Relaxed structures: Fm-3m AcH2(111) on Pm-3m ErMg(110)

5 cells of AcH2(111) on 4 of ErMg(110), with [1-21] along [001]; the film is strained by +3.7% and +1.6% in the plane and −1.1% along its normal. The learned potential PET-MAD placed the film on the substrate, for up to three pairs of terminations. DFT then relaxed up to 6 Å on each side of the interface, with the rest of the substrate held and the rest of the film rigid, and the same atoms of each slab alone.

The interface (20 Ac, 20 Er, 40 H and 20 Mg atoms), relaxed in r2SCAN+rVV10:
100
Lattice="-7.497 0 0 -3.7485 -10.6024 0 0 0 38.4" pbc="T T F"
Mg -9.373 -7.962 6.867
Mg -5.624 -7.962 6.867
Mg -5.624 -2.66 6.867
Mg -1.876 -2.66 6.867
Er -7.498 -5.312 7.022
Er -3.749 -5.312 7.022
Er -7.498 -0.011 7.022
Er -3.749 -0.011 7.022
Er -7.502 -7.954 9.556
Er -3.754 -7.954 9.556
Mg -5.623 -5.301 9.64
Mg -1.874 -5.301 9.64
Er -7.502 -2.652 9.556
Er -3.754 -2.652 9.556
Mg -5.623 0 9.64
Mg -1.874 0 9.64
Mg -9.371 -7.952 12.29
Mg -5.623 -7.952 12.29
Er -7.497 -5.301 12.29
Er -3.749 -5.301 12.29
Mg -5.623 -2.651 12.29
Mg -1.874 -2.651 12.29
Er -3.749 0 12.29
Er 0 0 12.29
Er -3.71 -7.945 14.845
Er -7.467 -2.677 14.926
Er -3.717 -2.607 14.93
Mg -5.595 -10.574 14.966
Er -7.494 -7.944 15.004
Mg -5.594 -5.311 14.961
Mg -1.919 -5.273 15.018
Mg -5.668 -0.016 15.016
Mg -5.402 -7.949 17.484
Mg -1.852 -2.789 17.5
Mg -5.61 -2.505 17.494
Er -7.567 -10.436 17.69
Mg -9.614 -7.941 17.704
Er -7.561 -5.457 17.685
Er -3.912 -5.107 17.683
Er -0.161 -0.181 17.687
H -3.941 -3.995 19.757
H -7.688 -1.287 19.769
H -7.642 -10.123 19.926
H -7.633 -5.753 19.923
Ac -6.394 -7.936 20.697
Ac -6.404 -3.642 20.67
Ac -2.652 -1.625 20.671
Ac -10.122 -10.03 20.82
Ac -2.615 -5.844 20.815
H -1.349 -3.69 21.538
H -5.093 -1.58 21.541
H -5.196 -10.135 21.561
H -8.763 -7.936 21.612
H -3.912 -7.932 21.619
H -5.197 -5.737 21.556
H -10.031 -10.029 23.342
H -6.299 -7.933 23.281
H -2.538 -5.828 23.34
H -6.3 -3.685 23.265
H -2.553 -1.572 23.267
Ac -5.052 -10.071 24.105
Ac -8.728 -7.935 24.142
Ac -5.052 -5.799 24.097
Ac -8.777 -3.681 24.093
Ac -5.028 -1.585 24.095
H -7.502 -10.049 24.929
H -3.754 -7.929 24.929
H -7.502 -5.809 24.929
H -3.753 -3.688 24.929
H -7.502 -1.567 24.929
H -5.023 -10.046 26.668
H -8.771 -7.925 26.668
H -5.023 -5.805 26.668
H -8.771 -3.685 26.668
H -5.023 -1.564 26.668
Ac -7.502 -10.047 27.419
Ac -3.754 -7.926 27.419
Ac -7.502 -5.806 27.419
Ac -3.754 -3.686 27.419
Ac -7.502 -1.565 27.419
H -9.986 -10.046 28.284
H -6.238 -7.925 28.284
H -2.489 -5.805 28.284
H -6.238 -3.684 28.284
H -2.489 -1.564 28.284
H -7.508 -10.045 29.999
H -3.76 -7.924 29.999
H -7.508 -5.804 29.999
H -3.76 -3.683 29.999
H -7.508 -1.563 29.999
Ac -9.989 -10.045 30.78
Ac -6.24 -7.925 30.78
Ac -2.492 -5.804 30.78
Ac -6.24 -3.684 30.78
Ac -2.492 -1.563 30.78
H -4.99 -10.042 31.503
H -8.738 -7.922 31.503
H -4.99 -5.801 31.503
H -8.738 -3.681 31.503
H -4.99 -1.56 31.503

The strained slab of Fm-3m AcH2(111) alone (20 Ac and 40 H atoms), relaxed in r2SCAN+rVV10:
60
Lattice="-7.497 0 0 -3.7485 -10.6024 0 0 0 25.6" pbc="T T F"
H -7.624 -10.056 6.973
H -3.876 -7.936 6.973
H -7.624 -5.815 6.972
H -3.876 -3.695 6.973
H -7.624 -1.575 6.973
Ac -10.118 -10.06 7.844
Ac -6.37 -7.939 7.844
Ac -2.621 -5.819 7.844
Ac -6.369 -3.698 7.844
Ac -2.621 -1.578 7.844
H -5.102 -10.058 8.528
H -8.85 -7.937 8.527
H -5.102 -5.817 8.528
H -1.353 -3.696 8.527
H -5.102 -1.576 8.527
H -10.094 -10.054 10.284
H -6.345 -7.933 10.284
H -2.597 -5.813 10.284
H -6.345 -3.692 10.284
H -2.596 -1.572 10.284
Ac -5.082 -10.057 11.107
Ac -8.831 -7.937 11.107
Ac -5.082 -5.816 11.107
Ac -1.334 -3.696 11.107
Ac -5.082 -1.575 11.107
H -7.561 -10.058 11.941
H -3.812 -7.937 11.941
H -7.561 -5.817 11.941
H -3.812 -3.696 11.941
H -7.561 -1.576 11.941
H -5.082 -10.054 13.68
H -8.83 -7.934 13.68
H -5.082 -5.813 13.68
H -1.333 -3.693 13.68
H -5.082 -1.572 13.68
Ac -7.561 -10.055 14.43
Ac -3.812 -7.935 14.43
Ac -7.561 -5.814 14.43
Ac -3.812 -3.694 14.43
Ac -7.561 -1.573 14.43
H -10.045 -10.054 15.296
H -6.296 -7.934 15.296
H -2.548 -5.813 15.296
H -6.296 -3.692 15.296
H -2.548 -1.572 15.296
H -7.567 -10.053 17.011
H -3.818 -7.932 17.011
H -7.567 -5.812 17.011
H -3.818 -3.691 17.011
H -7.567 -1.571 17.011
Ac -10.048 -10.053 17.791
Ac -6.299 -7.933 17.791
Ac -2.551 -5.812 17.791
Ac -6.299 -3.692 17.791
Ac -2.55 -1.571 17.791
H -5.048 -10.051 18.515
H -8.797 -7.93 18.515
H -5.048 -5.81 18.515
H -8.797 -3.689 18.515
H -5.048 -1.569 18.515
